Crystal record: BaSbAsP (C2)

This crystal was modelled from BaSbAs2 (C2/m; itself a constructed crystal) by replacing 50% of the As by P in an ordered pattern.

VASP relaxed the cell in r2SCAN, with PBE PAW potentials (P, As, Sb, Ba_sv_GW), a 520 eV cutoff, Gaussian smearing of 0.1 eV. That geometry also served for RPA@r2SCAN (VASP). A copy was also relaxed with PBEsol (VASP).

Computing times, on virtual CPUs of a shared Intel Xeon server
Method | k-points | One run
r2SCAN (VASP) | 6×6×7 | not given
r2SCAN (GPAW) | 6×6×7 | 6.4 min on 8 CPUs
PBEsol (VASP) | 6×6×7 | not given
LAK (VASP) | 6×6×7 | not given
HSE06 (VASP) | 6×6×6 | not given
HSEsol (VASP) | 6×6×6 | not given
RPA@r2SCAN (VASP) | n/a | not given
One run is the wall time to compute the 8-atom cell from scratch, at fixed geometry with those k-points, plus any analysis of its bands, orbitals and charges, which differs between methods. HSE06 (VASP) takes its exact exchange from every second k-point along each axis. HSEsol (VASP) takes its exact exchange from every second k-point along each axis. The RPA's time for a cell covers about twenty starts of its program, on the primitive cell and several k-meshes, which count as one run.

The formation energy's elemental references include orthorhombic P. The RPA's numerical error is about 5 meV per atom in a crystal with a clear gap and 15 in one without, or at times three times that, so it doesn't resolve smaller differences. The density of states is a broadened average over interpolated bands, and can be 20% or more from the value at the Fermi level itself.

The crystal is monoclinic (C2). Its primitive cell in extended XYZ format, in Å:
8
Lattice="-3.9693 5.1223 0.0198 3.9693 5.1223 0.0198 0 -2.4039 -5.7558" pbc="T T T"
As -2.161 4.723 -4.735
As -2.161 3.117 -0.981
P 2.124 3.116 -1.045
P 2.124 4.725 -4.671
Sb 0.052 3.292 -4.432
Sb 0.052 4.549 -1.284
Ba -0.015 0.781 -1.87
Ba -0.015 7.06 -3.846

Property | Method and value
Formation energy (eV/atom) | r2SCAN gives −0.733, PBEsol gives −0.610, RPA@r2SCAN gives −0.709
Volume per atom (Å³) | r2SCAN gives 29.21, PBEsol gives 27.55
Density of states within 0.4 eV of E_F (states/eV per atom) | r2SCAN gives 0.08, PBEsol gives 0.17

It has no band gap in r2SCAN, and the states at the Fermi level are mainly As p and P p. It has none in HSE06 or HSEsol either.

At 0 K, the machine-learned potential MACE-MPA-0 finds no imaginary vibration in a supercell of 64 atoms. Its r2SCAN energy of mixing from BaSbAs2 and BaSbP2 in the C2/m structure is +10 meV/atom. In RPA@r2SCAN (VASP), at the r2SCAN geometry, this crystal's energy of mixing from BaSbAs2 and BaSbP2 in the C2/m structure is 8.2 meV/atom.